Relaxed point defects in InBO3 (R-3c)

Each is one defect in a periodic cell, named by the atoms that it adds and removes. Nearby atoms may have rearranged, and its site needn't be the most stable one. Unless it was free, the lattice is the bulk crystal's, which may come from another functional.

One interstitial Cu atom (B16CuIn16O48, charge +1), loosely relaxed in r2SCAN:
81
Lattice="-4.8408 -8.3845 0 -9.6816 0 0 -4.8408 -2.7948 -10.3419" pbc="T T T"
In -14.512 -11.14 -10.327
In -16.899 -7.042 -10.32
In -12.146 -7.016 -10.333
B -16.95 -9.804 -9.07
B -12.089 -9.795 -9.066
O -8.641 -9.773 -9.097
O -11.406 -8.603 -9.08
O -8.966 -6.774 -9.072
B -14.523 -5.587 -9.055
O -11.051 -5.625 -9.067
B -9.676 -5.594 -9.065
O -6.216 -5.592 -9.058
O -13.826 -4.401 -9.067
O -9.01 -4.391 -9.067
O -11.422 -2.609 -9.08
O -6.579 -2.613 -9.088
O -13.468 -9.788 -9.04
O -16.249 -8.617 -9.045
O -13.84 -6.786 -9.041
In -14.526 -8.401 -7.786
In -9.675 -8.363 -7.814
In -12.073 -4.219 -7.8
In -7.276 -4.21 -7.794
B -4.806 -2.77 -6.671
O -10.405 -9.995 -6.607
O -5.476 -3.994 -6.552
O -13.11 -2.736 -6.619
O -15.177 -10.009 -6.48
O -12.816 -8.162 -6.488
O -7.973 -8.19 -6.475
O -15.585 -7.022 -6.493
B -12.105 -6.982 -6.49
O -10.733 -7.003 -6.495
B -7.282 -7.003 -6.485
O -12.784 -5.784 -6.471
O -7.954 -5.803 -6.48
O -10.366 -4.014 -6.476
B -9.67 -2.832 -6.473
O -8.289 -2.841 -6.454
In -16.895 -9.778 -5.221
In -12.178 -9.743 -5.226
In -14.531 -5.704 -5.214
In -9.695 -5.637 -5.197
Cu -5.08 -2.981 -4.633
B -14.541 -8.408 -3.876
O -11.065 -8.435 -3.915
B -9.69 -8.422 -3.913
O -6.233 -8.383 -3.896
O -13.829 -7.229 -3.888
O -9.003 -7.239 -3.89
O -11.402 -5.416 -3.881
O -6.588 -5.379 -3.916
O -3.789 -4.279 -3.878
B -12.086 -4.228 -3.9
B -7.353 -4.236 -3.858
O -11.44 -3.017 -3.911
O -9.03 -1.223 -3.894
O -4.146 -1.242 -3.922
O -8.717 -4.283 -3.841
O -6.776 -2.977 -3.783
In -12.098 -7.009 -2.595
In -7.274 -6.997 -2.596
In -9.698 -2.817 -2.587
In -4.808 -2.788 -2.253
O -12.82 -8.598 -1.33
O -7.968 -8.62 -1.321
O -10.375 -6.799 -1.313
O -5.526 -6.815 -1.329
O -13.148 -5.592 -1.314
B -9.683 -5.609 -1.316
O -8.306 -5.616 -1.308
B -4.84 -5.63 -1.295
O -10.367 -4.413 -1.301
O -5.555 -4.444 -1.253
O -7.965 -2.601 -1.272
O -10.701 -1.381 -1.326
B -7.298 -1.402 -1.281
B -2.385 -1.39 -1.282
O -3.034 -2.61 -1.228
O -5.914 -1.368 -1.24
In -9.678 -0.005 -0.014

One interstitial Cu atom (B16CuIn16O48, charge +3, atomic moments summing to 1.9 μB), loosely relaxed in r2SCAN:
81
Lattice="-4.8408 -8.3845 0 -9.6816 0 0 -4.8408 -2.7948 -10.3419" pbc="T T T"
In -12.143 -6.984 -10.329
O -13.862 -6.775 -9.056
B -14.541 -5.573 -9.055
O -11.112 -5.59 -9.056
B -9.753 -5.56 -9.098
O -6.244 -5.59 -9.053
O -13.838 -4.39 -9.076
O -9.076 -4.357 -9.119
B -16.973 -9.781 -9.023
O -13.408 -9.817 -9.032
O -8.676 -9.779 -9.015
O -16.291 -8.581 -9.03
O -11.37 -8.562 -9.009
O -8.971 -6.7 -9.046
O -11.432 -2.578 -9.049
B -12.076 -9.7 -8.91
O -6.447 -2.533 -8.601
In -14.536 -8.379 -7.811
In -9.609 -8.255 -7.762
In -7.515 -4.503 -7.774
In -12.116 -4.157 -7.733
B -5.819 -2.632 -7.343
O -5.599 -3.849 -6.76
O -15.056 -9.993 -6.476
O -10.468 -9.917 -6.543
O -12.823 -8.151 -6.483
B -12.111 -6.967 -6.473
O -12.819 -5.775 -6.458
O -10.296 -4.023 -6.49
O -8.217 -2.875 -6.478
B -9.599 -2.842 -6.491
O -7.936 -8.246 -6.423
B -7.269 -7.059 -6.385
O -15.577 -7.026 -6.448
O -10.737 -6.964 -6.449
O -12.885 -2.742 -6.352
O -7.983 -5.885 -6.328
Cu -4.737 -2.78 -5.28
In -16.708 -9.744 -5.164
In -12.3 -9.706 -5.144
In -14.486 -5.786 -5.148
In -9.72 -5.594 -5.093
O -6.441 -3.003 -4.07
B -7.195 -4.203 -3.956
O -3.86 -4.094 -4.04
O -4.187 -1.31 -4.015
O -11.078 -8.429 -3.918
B -9.711 -8.444 -3.933
O -9 -7.278 -3.85
O -11.502 -5.371 -3.892
O -6.506 -5.39 -3.907
O -8.561 -4.17 -3.878
B -12.111 -4.146 -3.93
B -14.533 -8.392 -3.765
O -6.222 -8.338 -3.804
O -13.794 -7.238 -3.795
O -11.406 -2.992 -3.826
O -9.064 -1.228 -3.807
In -12.053 -6.986 -2.56
In -7.282 -6.965 -2.533
In -9.676 -2.841 -2.523
In -4.832 -2.819 -2.403
O -12.754 -8.598 -1.328
O -10.361 -6.775 -1.291
O -13.159 -5.58 -1.326
B -9.674 -5.585 -1.283
O -8.301 -5.584 -1.28
B -4.851 -5.618 -1.266
O -10.371 -4.405 -1.286
O -5.558 -4.429 -1.265
O -7.887 -2.608 -1.35
O -3.07 -2.597 -1.284
B -7.231 -1.403 -1.321
O -5.854 -1.371 -1.306
B -2.391 -1.392 -1.252
O -7.923 -8.587 -1.232
O -5.542 -6.807 -1.227
O -10.698 -1.399 -1.236
In -9.705 -8.328 -0.01
In -12.088 -4.221 -0.022
In -9.583 -0.014 -0.045

One interstitial Cu atom (B16CuIn16O48, charge -1), loosely relaxed in r2SCAN:
81
Lattice="-4.8408 -8.3845 0 -9.6816 0 0 -4.8408 -2.7948 -10.3419" pbc="T T T"
In -14.544 -11.125 -10.331
In -16.95 -7.034 -10.332
In -12.155 -7.007 -10.324
In -4.854 -2.81 -10.339
O -13.763 -4.488 -9.267
O -6.662 -2.591 -9.215
O -13.509 -9.757 -9.051
B -12.128 -9.77 -9.101
O -11.434 -8.586 -9.053
O -13.898 -6.838 -9.107
B -14.538 -5.615 -9.141
O -11.079 -5.611 -9.076
O -6.227 -5.597 -9.121
O -11.451 -2.609 -9.085
B -16.979 -9.803 -9.038
O -8.673 -9.821 -9.002
O -16.282 -8.618 -9.017
O -8.97 -6.738 -8.993
B -9.713 -5.582 -9.042
O -9.071 -4.364 -9.038
In -9.684 -8.355 -7.778
In -12.146 -4.211 -7.797
In -7.321 -4.198 -7.848
In -14.52 -8.383 -7.741
O -5.445 -3.894 -7.105
O -12.778 -5.88 -6.692
B -4.878 -2.731 -6.745
O -10.427 -9.936 -6.556
O -13.146 -2.695 -6.603
O -15.207 -10.013 -6.498
O -12.777 -8.219 -6.465
O -7.959 -8.175 -6.461
O -15.57 -7.021 -6.486
B -12.077 -7.029 -6.537
B -7.259 -6.991 -6.471
O -10.386 -4.015 -6.504
B -9.69 -2.832 -6.488
O -8.313 -2.832 -6.474
O -10.701 -7.02 -6.445
O -7.921 -5.783 -6.449
In -16.885 -9.764 -5.203
In -14.513 -5.579 -5.221
In -9.667 -5.602 -5.181
In -7.271 -1.433 -5.183
Cu -4.473 -3.244 -4.717
B -9.707 -8.451 -3.895
B -14.52 -8.394 -3.871
O -11.077 -8.446 -3.85
O -6.218 -8.389 -3.888
O -9.007 -7.27 -3.897
O -11.353 -5.417 -3.886
O -8.684 -4.179 -3.875
O -11.337 -2.999 -3.931
O -4.167 -1.28 -3.914
O -9.004 -1.209 -3.907
O -13.833 -7.215 -3.846
B -7.307 -4.213 -3.799
O -6.609 -3.007 -3.825
O -6.657 -5.4 -3.721
B -11.973 -4.199 -3.646
O -3.505 -4.256 -3.074
In -12.143 -6.963 -2.593
In -7.297 -7.013 -2.576
In -9.675 -2.766 -2.587
In -4.871 -2.828 -2.304
O -12.83 -8.613 -1.333
O -8.012 -8.589 -1.325
O -10.418 -6.772 -1.301
O -5.578 -6.833 -1.279
B -9.722 -5.583 -1.304
O -8.354 -5.603 -1.27
O -10.413 -4.39 -1.33
O -7.919 -2.621 -1.345
O -10.754 -1.37 -1.334
B -7.291 -1.401 -1.291
B -4.858 -5.673 -1.172
O -5.914 -1.369 -1.225
B -2.44 -1.372 -1.236
O -5.517 -4.46 -1.127
O -3.144 -2.527 -1.067
O -13.177 -5.768 -1.048

One interstitial Cu atom (B16CuIn16O48, charge +2, atomic moments summing to 1 μB), loosely relaxed in r2SCAN:
81
Lattice="-4.8408 -8.3845 0 -9.6816 0 0 -4.8408 -2.7948 -10.3419" pbc="T T T"
In -9.673 -11.168 -10.331
In -14.518 -11.12 -10.313
In -16.888 -7.022 -10.303
In -12.15 -6.999 -10.325
B -12.088 -9.781 -9.061
O -11.405 -8.59 -9.084
O -8.969 -6.739 -9.069
B -9.699 -5.572 -9.061
O -9.042 -4.366 -9.058
O -6.59 -2.607 -9.083
B -16.96 -9.793 -9.016
O -13.468 -9.768 -9.032
O -8.653 -9.793 -8.994
O -16.264 -8.604 -9.027
O -13.841 -6.758 -9.028
B -14.526 -5.562 -9.022
O -11.072 -5.612 -9.048
O -6.218 -5.572 -9.032
O -13.833 -4.369 -9.011
O -11.421 -2.594 -9.018
In -14.526 -8.381 -7.789
In -9.692 -8.291 -7.813
In -12.07 -4.202 -7.772
In -7.329 -4.205 -7.806
B -4.919 -2.719 -6.783
O -10.487 -9.95 -6.69
O -5.538 -3.955 -6.561
O -15.188 -9.983 -6.469
O -12.827 -8.109 -6.469
O -15.594 -7.02 -6.479
O -10.733 -6.956 -6.458
B -7.293 -6.993 -6.467
B -12.102 -6.938 -6.458
O -7.961 -5.792 -6.458
B -9.679 -2.806 -6.453
O -7.991 -8.179 -6.448
O -12.784 -5.733 -6.422
O -10.38 -3.987 -6.436
O -8.301 -2.816 -6.444
O -13.228 -2.74 -6.447
In -16.842 -9.703 -5.182
In -12.199 -9.708 -5.235
In -14.513 -5.762 -5.189
In -9.667 -5.595 -5.146
Cu -4.826 -2.96 -4.821
O -11.073 -8.423 -3.912
B -9.706 -8.421 -3.897
O -8.985 -7.258 -3.872
O -6.532 -5.395 -3.918
O -8.583 -4.176 -3.857
B -7.223 -4.217 -3.895
O -11.441 -2.991 -3.894
O -6.498 -2.994 -3.913
O -4.179 -1.275 -3.908
O -9.007 -1.23 -3.867
B -14.505 -8.408 -3.829
O -6.199 -8.362 -3.848
O -13.788 -7.236 -3.849
O -11.38 -5.385 -3.833
O -3.796 -4.274 -3.774
B -12.076 -4.205 -3.841
In -7.261 -6.989 -2.552
In -9.685 -2.809 -2.556
In -12.084 -6.994 -2.544
In -4.798 -2.787 -2.23
O -12.804 -8.587 -1.287
O -7.968 -8.617 -1.312
O -10.364 -6.781 -1.291
O -5.513 -6.807 -1.307
O -13.142 -5.589 -1.26
B -9.673 -5.592 -1.303
O -8.298 -5.594 -1.311
B -4.833 -5.619 -1.268
O -10.356 -4.397 -1.289
O -5.558 -4.438 -1.251
O -7.918 -2.598 -1.312
O -10.69 -1.37 -1.3
B -7.276 -1.386 -1.274
B -2.375 -1.381 -1.263
O -3.022 -2.603 -1.216
O -5.893 -1.343 -1.244
